Relaxed structures: Ag2ZnSnTe4

In Ag2ZnSnTe4, one Sn atom in 4 was replaced by Al or Sb. All runs used one cell of 32 atoms, in which the atoms and the lattice relaxed.

Al substituting for Sn in Ag2ZnSnTe4 (I-42m), 1 in 4, relaxed in r2SCAN (VASP):
{"group": "I-4m2", "cell": {"a": 8.794, "c": 26.163}, "sites": [["Ag", "16j", 0.2435, 0.2504, 0.6232], ["Al", "2b", 0, 0, 0.5], ["Sn", "2a", 0, 0, 0], ["Sn", "2c", 0, 0.5, 0.25], ["Sn", "2d", 0, 0.5, 0.75], ["Te", "8i", 0, 0.2406, 0.3123], ["Te", "8i", 0, 0.2412, 0.8123], ["Te", "8i", 0, 0.2483, 0.5574], ["Te", "8i", 0, 0.259, 0.0622], ["Zn", "4e", 0, 0, 0.2498], ["Zn", "4f", 0, 0.5, 0.5012]]}

Al substituting for Sn in Ag2ZnSnTe4 (I-42m), 1 in 4, relaxed in PBEsol (VASP):
{"group": "I-4m2", "cell": {"a": 8.755, "c": 25.65}, "sites": [["Ag", "16j", 0.2447, 0.2504, 0.6234], ["Al", "2b", 0, 0, 0.5], ["Sn", "2a", 0, 0, 0], ["Sn", "2c", 0, 0.5, 0.25], ["Sn", "2d", 0, 0.5, 0.75], ["Te", "8i", 0, 0.239, 0.3134], ["Te", "8i", 0, 0.2396, 0.8135], ["Te", "8i", 0, 0.2494, 0.5585], ["Te", "8i", 0, 0.2611, 0.0631], ["Zn", "4e", 0, 0, 0.2498], ["Zn", "4f", 0, 0.5, 0.5014]]}

Al substituting for Sn in Ag2ZnSnTe4 (I-42m), 1 in 4, relaxed in BEEF-vdW (VASP):
{"group": "I-4m2", "cell": {"a": 8.962, "c": 26.72}, "sites": [["Ag", "16j", 0.2432, 0.2504, 0.6231], ["Al", "2b", 0, 0, 0.5], ["Sn", "2a", 0, 0, 0], ["Sn", "2c", 0, 0.5, 0.25], ["Sn", "2d", 0, 0.5, 0.75], ["Te", "8i", 0, 0.241, 0.3121], ["Te", "8i", 0, 0.2417, 0.8122], ["Te", "8i", 0, 0.2466, 0.557], ["Te", "8i", 0, 0.2587, 0.0619], ["Zn", "4e", 0, 0, 0.2499], ["Zn", "4f", 0, 0.5, 0.5014]]}

Sb substituting for Sn in Ag2ZnSnTe4 (I-42m), 1 in 4, relaxed in r2SCAN (VASP):
{"group": "I-4m2", "cell": {"a": 8.904, "c": 26.082}, "sites": [["Ag", "16j", 0.2484, 0.2503, 0.8748], ["Sb", "2b", 0, 0, 0.5], ["Sn", "2a", 0, 0, 0], ["Sn", "2c", 0, 0.5, 0.25], ["Sn", "2d", 0, 0.5, 0.75], ["Te", "8i", 0, 0.24, 0.8108], ["Te", "8i", 0, 0.2425, 0.3124], ["Te", "8i", 0, 0.2578, 0.0621], ["Te", "8i", 0, 0.2686, 0.5628], ["Zn", "4e", 0, 0, 0.2512], ["Zn", "4f", 0, 0.5, 0.0011]]}

Sb substituting for Sn in Ag2ZnSnTe4 (I-42m), 1 in 4, relaxed in PBEsol (VASP):
{"group": "I-4m2", "cell": {"a": 8.863, "c": 25.541}, "sites": [["Ag", "16j", 0.2488, 0.2505, 0.8747], ["Sb", "2b", 0, 0, 0.5], ["Sn", "2a", 0, 0, 0], ["Sn", "2c", 0, 0.5, 0.25], ["Sn", "2d", 0, 0.5, 0.75], ["Te", "8i", 0, 0.2378, 0.8122], ["Te", "8i", 0, 0.2395, 0.3135], ["Te", "8i", 0, 0.2595, 0.0635], ["Te", "8i", 0, 0.27, 0.5636], ["Zn", "4e", 0, 0, 0.251], ["Zn", "4f", 0, 0.5, 0.0016]]}

Sb substituting for Sn in Ag2ZnSnTe4 (I-42m), 1 in 4, relaxed in BEEF-vdW (VASP):
{"group": "I-4m2", "cell": {"a": 9.082, "c": 26.616}, "sites": [["Ag", "16j", 0.2485, 0.2502, 0.8749], ["Sb", "2b", 0, 0, 0.5], ["Sn", "2a", 0, 0, 0], ["Sn", "2c", 0, 0.5, 0.25], ["Sn", "2d", 0, 0.5, 0.75], ["Te", "8i", 0, 0.2406, 0.8108], ["Te", "8i", 0, 0.2429, 0.3122], ["Te", "8i", 0, 0.2576, 0.0619], ["Te", "8i", 0, 0.2668, 0.5623], ["Zn", "4e", 0, 0, 0.2512], ["Zn", "4f", 0, 0.5, 0.0011]]}
